Relaxed structures: Pm-3m LaB6(111) on Pmmn Cu3Al(100)

3 cells of LaB6(111) on 4 of Cu3Al(100), with [11-2] along [010]; the film is strained by +2.2% and +0.3% in the plane and −0.9% along its normal. The learned potential PET-MAD placed the film on the substrate, for up to three pairs of terminations. DFT then relaxed up to 6 Å on each side of the interface, with the rest of the substrate held and the rest of the film rigid, and the same atoms of each slab alone.

The interface (24 Al, 90 B, 72 Cu and 15 La atoms), relaxed in r2SCAN+rVV10:
201
Lattice="0 10.1922 0 -8.9964 -5.0961 0 0 0 35.84" pbc="T T F"
Cu -7.488 -3.824 6.649
Al -5.239 -2.55 6.557
Cu -5.243 -0.002 6.649
Cu -0.745 -0.002 6.649
Cu -7.488 1.272 6.649
Cu -2.99 1.272 6.649
Al -5.239 2.546 6.557
Al -0.741 2.546 6.557
Cu -5.243 5.094 6.649
Cu -0.745 5.094 6.649
Cu -2.99 6.368 6.649
Al -0.741 7.642 6.557
Cu -7.492 -1.276 6.65
Cu -2.994 -1.276 6.65
Cu -7.492 3.82 6.65
Cu -2.994 3.82 6.65
Cu -8.276 -2.55 8.727
Cu -6.02 -1.284 8.721
Al -8.262 0 8.713
Al -3.764 0 8.713
Cu -6.018 1.283 8.723
Cu -1.52 1.283 8.723
Cu -8.276 2.546 8.727
Cu -3.778 2.546 8.727
Cu -6.02 3.812 8.721
Cu -1.522 3.812 8.721
Al -8.262 5.096 8.713
Al -3.764 5.096 8.713
Cu -6.018 6.379 8.723
Cu -1.52 6.379 8.723
Cu -3.778 7.642 8.727
Cu -1.522 8.908 8.721
Cu -7.493 -3.826 10.793
Al -5.253 -2.547 10.795
Cu -7.493 -1.272 10.793
Cu -2.994 -1.272 10.793
Cu -5.249 -0.001 10.79
Cu -0.75 -0.001 10.79
Cu -7.493 1.27 10.793
Cu -2.995 1.27 10.793
Al -5.253 2.549 10.795
Al -0.755 2.549 10.795
Cu -7.493 3.824 10.793
Cu -2.994 3.824 10.793
Cu -5.249 5.095 10.79
Cu -0.75 5.095 10.79
Cu -2.995 6.366 10.793
Al -0.755 7.645 10.795
Cu -1.545 1.284 12.841
Cu -8.265 2.551 12.828
Cu -6.022 6.383 12.842
Cu -8.257 -2.527 12.87
Cu -6.015 -1.27 12.878
Al -8.288 0.023 12.891
Al -3.785 0.014 12.91
Cu -6.033 1.281 12.902
Cu -3.751 2.548 12.889
Cu -6.025 3.818 12.889
Cu -1.534 3.83 12.87
Al -8.277 5.103 12.866
Al -3.768 5.098 12.895
Cu -1.545 6.376 12.881
Cu -3.773 7.641 12.887
Cu -1.553 8.918 12.888
Cu -7.454 -3.839 14.919
Cu -7.467 -1.225 14.929
Cu -0.742 0.035 14.914
Al -0.781 2.541 14.895
Cu -7.525 3.813 14.917
Cu -5.239 5.144 14.911
Al -0.708 7.614 14.907
Al -5.252 -2.553 14.981
Cu -3.04 -1.298 14.976
Cu -5.274 0.007 15.014
Cu -7.497 1.31 14.977
Cu -2.949 1.254 15.001
Al -5.174 2.52 14.976
Cu -2.981 3.816 14.993
Cu -0.763 5.081 14.986
Cu -2.977 6.38 15.022
Cu -8.261 -2.514 16.833
Cu -6.039 3.838 16.847
Cu -1.518 8.95 16.839
Al -3.802 0.013 17.041
Al -8.276 0.071 17.047
Al -3.78 5.079 17.033
Cu -6.045 -1.288 17.098
Cu -6.067 1.336 17.097
Cu -1.485 1.276 17.136
Cu -8.283 2.636 17.132
Cu -1.51 3.803 17.093
Al -8.274 5.134 17.075
Cu -6.075 6.362 17.134
Cu -1.498 6.423 17.095
Cu -3.725 2.543 17.207
Cu -3.822 7.634 17.213
B -5.299 -2.369 18.917
B -7.387 1.245 18.942
B -2.247 2.724 18.938
B -0.163 6.353 18.929
B -3.131 1.209 18.962
B -4.42 6.306 18.955
B -1.414 1.245 19.213
B -8.261 2.705 19.196
B -6.137 6.336 19.203
La -8.282 -1.806 19.637
La -5.375 3.47 19.633
La -2.158 8.57 19.628
B -5.274 -0.983 19.92
B -6.154 0.545 19.91
B -4.38 0.536 19.926
B -2.272 4.117 19.917
B -3.172 5.639 19.925
B -1.399 5.648 19.901
B -0.175 0.549 20.074
B -8.267 4.103 20.076
B -7.372 5.647 20.074
B -6.168 -0.478 21.382
B -4.387 -0.472 21.396
B -5.277 1.058 21.387
B -3.165 4.62 21.386
B -1.383 4.634 21.385
B -2.274 6.16 21.382
B -8.276 -4.045 21.503
B -7.39 4.631 21.511
B -0.158 9.719 21.507
La -8.278 1.731 21.826
La -2.306 1.758 21.828
La -5.265 6.849 21.823
B -8.281 -2.657 22.411
B -7.382 -1.135 22.365
B -3.174 -1.132 22.371
B -5.277 2.423 22.376
B -6.155 3.96 22.404
B -4.377 3.957 22.367
B -0.171 3.973 22.367
B -2.283 7.521 22.374
B -1.394 9.048 22.403
B -7.387 -2.138 23.821
B -8.266 -0.604 23.803
B -2.284 -0.621 23.814
B -6.16 2.942 23.822
B -4.381 2.935 23.814
B -0.179 2.971 23.82
B -5.251 4.475 23.814
B -3.183 8.044 23.812
B -1.406 8.024 23.822
La -5.277 0.071 24.295
La -8.276 5.167 24.295
La -2.279 5.167 24.295
B -6.166 -2.841 24.755
B -8.253 0.768 24.755
B -2.256 0.768 24.755
B -7.407 2.288 24.754
B -3.167 2.255 24.755
B -1.409 2.288 24.754
B -5.254 5.864 24.755
B -4.408 7.384 24.754
B -0.169 7.351 24.755
B -5.281 -2.306 26.205
B -7.385 1.267 26.209
B -3.166 1.262 26.208
B -1.388 1.267 26.209
B -8.28 2.79 26.205
B -2.283 2.79 26.205
B -6.165 6.358 26.208
B -4.386 6.363 26.209
B -0.168 6.358 26.208
La -8.274 -1.633 26.607
La -5.275 3.463 26.607
La -2.276 8.56 26.607
B -5.279 -0.922 27.171
B -6.153 0.589 27.166
B -4.397 0.582 27.165
B -0.155 0.589 27.166
B -8.278 4.174 27.171
B -2.28 4.174 27.171
B -7.396 5.678 27.165
B -3.154 5.685 27.166
B -1.398 5.678 27.165
B -8.272 -4.009 28.647
B -5.274 1.087 28.647
B -2.275 6.183 28.647
B -6.149 -0.408 28.651
B -4.402 -0.412 28.651
B -7.401 4.685 28.651
B -3.15 4.688 28.651
B -1.404 4.685 28.651
B -0.151 9.784 28.651
La -8.287 1.78 28.951
La -2.29 1.78 28.951
La -5.289 6.876 28.951
B -8.27 -2.526 29.349
B -3.089 -1.129 29.349
B -5.271 2.57 29.349
B -6.087 3.967 29.349
B -0.09 3.967 29.349
B -2.273 7.667 29.349
B -7.46 -1.126 29.354
B -4.461 3.97 29.354
B -1.462 9.066 29.354

The strained slab of Pm-3m LaB6(111) alone (90 B and 15 La atoms), relaxed in r2SCAN+rVV10:
105
Lattice="0 10.1922 0 -8.9964 -5.0961 0 0 0 24" pbc="T T F"
B -5.294 -2.393 6.918
B -7.48 1.294 6.932
B -3.108 1.297 6.915
B -1.482 1.294 6.932
B -8.293 2.704 6.918
B -2.295 2.704 6.918
B -6.107 6.393 6.915
B -4.481 6.391 6.932
B -0.109 6.393 6.915
La -8.278 -1.606 7.344
La -5.279 3.49 7.344
La -2.28 8.586 7.344
B -5.287 -0.928 7.665
B -6.176 0.591 7.67
B -4.411 0.587 7.651
B -0.178 0.591 7.67
B -8.286 4.168 7.665
B -2.288 4.168 7.665
B -7.409 5.683 7.651
B -3.177 5.687 7.67
B -1.412 5.683 7.651
B -8.282 -3.985 9.117
B -6.173 -0.424 9.126
B -4.393 -0.415 9.125
B -5.283 1.111 9.117
B -7.392 4.681 9.125
B -3.174 4.672 9.126
B -1.394 4.681 9.125
B -2.284 6.207 9.117
B -0.175 9.768 9.126
La -8.292 1.806 9.686
La -2.295 1.806 9.686
La -5.294 6.902 9.686
B -8.283 -2.62 10.088
B -7.386 -1.09 10.085
B -3.176 -1.08 10.084
B -5.285 2.476 10.088
B -6.175 4.016 10.084
B -4.388 4.006 10.085
B -0.177 4.016 10.084
B -2.286 7.572 10.088
B -1.389 9.102 10.085
B -7.396 -2.11 11.53
B -8.274 -0.569 11.522
B -2.276 -0.569 11.522
B -6.181 2.999 11.526
B -4.397 2.986 11.53
B -0.183 2.999 11.526
B -5.275 4.527 11.522
B -3.182 8.095 11.526
B -1.398 8.082 11.53
La -5.283 0.116 12.012
La -8.282 5.212 12.012
La -2.285 5.212 12.012
B -6.172 -2.796 12.473
B -8.259 0.813 12.473
B -2.261 0.813 12.473
B -7.412 2.333 12.472
B -3.173 2.3 12.473
B -1.415 2.333 12.472
B -5.26 5.909 12.473
B -4.414 7.429 12.472
B -0.175 7.396 12.473
B -5.287 -2.261 13.923
B -7.391 1.313 13.927
B -3.172 1.307 13.926
B -1.394 1.312 13.927
B -8.286 2.835 13.923
B -2.288 2.835 13.923
B -6.171 6.403 13.926
B -4.392 6.409 13.927
B -0.173 6.403 13.926
La -8.28 -1.588 14.324
La -5.281 3.509 14.324
La -2.282 8.605 14.324
B -5.285 -0.877 14.888
B -6.159 0.634 14.884
B -4.403 0.627 14.882
B -0.161 0.634 14.884
B -8.284 4.219 14.888
B -2.286 4.219 14.888
B -7.402 5.723 14.882
B -3.16 5.73 14.884
B -1.404 5.723 14.882
B -8.278 -3.964 16.364
B -6.154 -0.363 16.368
B -4.408 -0.366 16.368
B -5.28 1.132 16.364
B -7.407 4.73 16.368
B -3.156 4.733 16.368
B -1.409 4.73 16.368
B -2.281 6.228 16.364
B -0.157 9.829 16.368
La -8.293 1.825 16.668
La -2.296 1.825 16.668
La -5.294 6.921 16.668
B -8.276 -2.481 17.066
B -7.466 -1.081 17.072
B -3.095 -1.083 17.066
B -5.277 2.616 17.066
B -6.093 4.013 17.066
B -4.467 4.015 17.072
B -0.096 4.013 17.066
B -2.279 7.712 17.066
B -1.468 9.111 17.072
